Relaxed structures: Fm-3m Ag(111) on P63mc GaN(11-20)

4 cells of Ag(111) on 1 of GaN(11-20), with [1-21] along [0001]; the film is strained by +3.6% and −4.5% in the plane and +0.5% along its normal. The learned potential PET-MAD placed the film on the substrate, for up to three pairs of terminations. DFT then relaxed up to 6 Å on each side of the interface, with the rest of the substrate held and the rest of the film rigid, and the same atoms of each slab alone.

The interface (Ag20Ga24N24), relaxed in r2SCAN+rVV10:
68
Lattice="5.1828 0 0 0 5.512 0 0 0 43.2" pbc="T T F"
N 3.25 0.934 7.02
N 0.658 4.575 7.021
Ga 5.057 0.725 7.249
Ga 2.465 4.783 7.247
N 0.642 1.835 8.607
Ga 2.592 1.857 8.569
N 3.233 3.675 8.607
Ga 5.181 3.653 8.568
N 3.223 0.927 10.197
Ga 5.177 0.911 10.225
N 0.632 4.583 10.197
Ga 2.586 4.6 10.224
N 0.639 1.837 11.791
Ga 2.591 1.837 11.791
Ga 0 3.675 11.791
N 3.23 3.675 11.791
Ga 0 0.919 13.383
N 3.23 0.919 13.383
N 0.639 4.593 13.383
Ga 2.591 4.593 13.383
N 0.639 1.837 14.974
Ga 2.591 1.837 14.974
Ga 0 3.675 14.974
N 3.23 3.675 14.974
Ga 0 0.919 16.565
N 3.23 0.919 16.565
N 0.639 4.593 16.565
Ga 2.591 4.593 16.565
N 0.639 1.837 18.156
Ga 2.591 1.837 18.156
Ga 0 3.675 18.156
N 3.23 3.675 18.156
N 3.228 0.917 19.746
Ga 5.179 0.918 19.741
N 0.636 4.595 19.746
Ga 2.587 4.594 19.741
N 0.632 1.837 21.328
Ga 2.581 1.842 21.325
N 3.222 3.676 21.328
Ga 5.172 3.67 21.325
N 3.233 0.907 22.921
Ga 5.173 0.913 22.929
N 0.641 4.605 22.921
Ga 2.581 4.599 22.929
Ga 2.55 1.894 24.429
Ga 5.141 3.618 24.428
N 0.665 1.85 24.454
N 3.257 3.662 24.454
Ag 0.722 0.695 26.505
Ag 3.313 4.815 26.505
Ag 3.371 2.017 26.921
Ag 0.779 3.493 26.92
Ag 2.276 0.639 29.038
Ag 4.867 4.869 29.038
Ag 4.977 2.084 29.166
Ag 2.386 3.424 29.166
Ag 3.98 0.687 31.458
Ag 1.389 2.065 31.458
Ag 3.98 3.443 31.458
Ag 1.389 4.821 31.458
Ag 0.442 0.684 33.809
Ag 3.033 2.062 33.809
Ag 0.442 3.44 33.809
Ag 3.033 4.818 33.809
Ag 2.081 0.684 36.179
Ag 4.672 2.062 36.179
Ag 2.081 3.44 36.179
Ag 4.672 4.818 36.179

The strained slab of Fm-3m Ag(111) alone (Ag20), relaxed in r2SCAN+rVV10:
20
Lattice="5.1828 0 0 0 5.512 0 0 0 23.04" pbc="T T F"
Ag 0.686 0.687 6.801
Ag 3.277 2.064 6.8
Ag 0.685 3.443 6.8
Ag 3.275 4.82 6.801
Ag 2.33 0.681 9.17
Ag 4.922 2.063 9.17
Ag 2.329 3.437 9.169
Ag 4.923 4.819 9.169
Ag 3.968 0.686 11.52
Ag 1.377 2.064 11.52
Ag 3.968 3.442 11.52
Ag 1.377 4.82 11.52
Ag 0.43 0.683 13.871
Ag 3.021 2.061 13.871
Ag 0.43 3.439 13.871
Ag 3.021 4.817 13.871
Ag 2.069 0.683 16.24
Ag 4.661 2.061 16.24
Ag 2.069 3.439 16.24
Ag 4.661 4.817 16.24
